Relaxed point defects in YCo3Ga2 (Cmmm)

Each is one defect in a periodic cell, named by the atoms that it adds and removes. Nearby atoms may have rearranged, and its site needn't be the most stable one. Unless it was free, the lattice is the bulk crystal's, which may come from another functional.

One interstitial H atom (Co24Ga16HY8, net moment 1.1 μB), relaxed in r2SCAN with the lattice free:
49
Lattice="-2.6282 -4.3013 -8.0119 2.6282 4.3012 -8.0119 5.2583 -8.6038 0" pbc="T T T"
Ga 3.926 -6.477 -14.04
Ga 1.283 -2.183 -14.011
Y 5.237 -8.616 -12.052
Co 2.569 -1.271 -12.062
Co 2.651 -7.339 -12.028
Co 5.198 -5.597 -12.044
Y 2.613 -4.32 -12.02
Co 0.022 -3.061 -12.01
Ga 1.308 -2.149 -10.062
Ga 3.93 -10.754 -10.046
Co 2.611 -8.618 -10.028
Ga 1.291 -6.483 -10.046
Ga 3.923 -6.459 -10.032
Ga 6.553 -6.466 -10.04
Co -0.019 -4.317 -9.963
Co 5.239 -4.317 -10.04
Ga 3.924 -2.168 -10.04
Co 2.61 -0.015 -10.036
Co 2.606 -9.907 -8.03
Y 5.243 -8.563 -8.03
Co 2.615 -7.33 -8.03
Co -0.068 -5.909 -8.03
Co 5.178 -5.576 -8.03
H -0.019 -4.317 -8.03
Y 2.563 -4.292 -8.03
Co 5.3 -3.059 -8.03
Co 0.031 -2.725 -8.03
Co 2.542 -1.29 -8.03
Y 5.235 -0.072 -8.03
Co 2.677 1.259 -8.03
Co -0.019 -4.317 -6.098
Ga 3.93 -10.754 -6.014
Co 2.611 -8.618 -6.033
Ga 1.291 -6.483 -6.015
Ga 3.923 -6.459 -6.028
Ga 6.553 -6.466 -6.02
Co 5.239 -4.317 -6.021
Ga 3.924 -2.168 -6.02
Ga 1.308 -2.149 -5.999
Co 2.61 -0.015 -6.025
Co 0.022 -3.061 -4.05
Y 5.237 -8.616 -4.009
Co 2.651 -7.339 -4.032
Co 5.198 -5.597 -4.017
Y 2.613 -4.32 -4.04
Co 2.569 -1.271 -3.999
Ga 3.926 -6.477 -2.021
Ga 1.283 -2.183 -2.05
Y 0.028 -0.04 -0.018
